Relaxed structures: Fm-3m Ni(100) on Fm-3m BaO(100)

5 cells of Ni(100) on 2 of BaO(100), with [031] along [001]; the film is strained by +0.6% and +0.6% in the plane and −0.6% along its normal. The learned potential PET-MAD placed the film on the substrate, for up to three pairs of terminations. DFT then relaxed up to 6 Å on each side of the interface, with the rest of the substrate held and the rest of the film rigid, and the same atoms of each slab alone.

The interface (Ba14Ni35O14), relaxed in r2SCAN+rVV10:
63
Lattice="3.9007 3.9007 0 -3.9007 3.9007 0 0 0 43.2" pbc="T T F"
Ba -0.001 3.9 6.688
Ba 3.9 3.9 6.688
O -1.955 5.843 6.827
O 1.946 5.843 6.827
Ba -1.947 1.954 9.418
Ba 1.953 1.954 9.418
O -0.007 3.905 9.36
O 3.893 3.905 9.36
Ba 0 0 12.198
O -1.95 1.95 12.198
O 1.95 1.95 12.198
Ba 0 3.901 12.198
O 0 0 14.957
Ba -1.95 1.95 14.957
Ba 1.95 1.95 14.957
O 0 3.901 14.957
Ba 0 0 17.715
O -1.95 1.95 17.715
O 1.95 1.95 17.715
Ba 0 3.901 17.715
O -0.027 0.045 20.505
Ba -1.963 1.994 20.491
Ba 1.944 1.981 20.482
O 0.01 3.936 20.506
O -1.952 5.82 22.973
Ba -0.046 0.111 23.326
Ba -0.014 3.989 23.329
O -2.022 2.163 23.693
Ni -2.1 2.305 25.624
Ni 0.203 1.692 26.213
Ni 0.961 4.001 26.236
Ni -1.383 4.823 26.17
Ni -0.6 7.158 26.225
Ni -0.648 3.248 27.797
Ni -2.921 4.006 27.804
Ni 2.512 4.855 27.811
Ni 0.209 5.606 27.799
Ni 1.746 2.47 27.857
Ni 0.175 1.7 29.542
Ni 0.957 4.043 29.541
Ni -1.378 4.815 29.548
Ni -0.596 7.162 29.546
Ni -2.165 2.478 29.555
Ni 1.739 2.479 31.262
Ni -0.601 3.259 31.262
Ni -2.942 4.04 31.262
Ni 2.519 4.82 31.262
Ni 0.179 5.6 31.262
Ni 0.179 1.699 32.986
Ni -2.162 2.479 32.986
Ni 0.959 4.04 32.986
Ni -1.381 4.82 32.986
Ni -0.601 7.16 32.986
Ni 1.739 2.479 34.709
Ni -0.601 3.259 34.709
Ni -2.942 4.04 34.709
Ni 2.519 4.82 34.709
Ni 0.179 5.6 34.709
Ni 0.179 1.699 36.433
Ni -2.162 2.479 36.433
Ni 0.959 4.04 36.433
Ni -1.381 4.82 36.433
Ni -0.601 7.16 36.433

The strained slab of Fm-3m Ni(100) alone (Ni35), relaxed in r2SCAN+rVV10:
35
Lattice="3.9007 3.9007 0 -3.9007 3.9007 0 0 0 24" pbc="T T F"
Ni 0.168 1.726 6.879
Ni -2.172 2.506 6.879
Ni 0.948 4.066 6.879
Ni -1.392 4.846 6.879
Ni -0.612 7.187 6.879
Ni 1.728 2.506 8.537
Ni -0.612 3.286 8.537
Ni -2.953 4.066 8.537
Ni 2.508 4.846 8.537
Ni 0.168 5.627 8.537
Ni 0.168 1.726 10.277
Ni -2.172 2.506 10.277
Ni 0.948 4.066 10.277
Ni -1.392 4.846 10.277
Ni -0.612 7.187 10.277
Ni 1.728 2.506 12
Ni -0.612 3.286 12
Ni -2.953 4.066 12
Ni 2.508 4.846 12
Ni 0.168 5.627 12
Ni 0.168 1.726 13.724
Ni -2.172 2.506 13.724
Ni 0.948 4.066 13.724
Ni -1.392 4.846 13.724
Ni -0.612 7.187 13.724
Ni 1.728 2.506 15.447
Ni -0.612 3.286 15.447
Ni -2.953 4.066 15.447
Ni 2.508 4.846 15.447
Ni 0.168 5.627 15.447
Ni 0.168 1.726 17.171
Ni -2.172 2.506 17.171
Ni 0.948 4.066 17.171
Ni -1.392 4.846 17.171
Ni -0.612 7.187 17.171
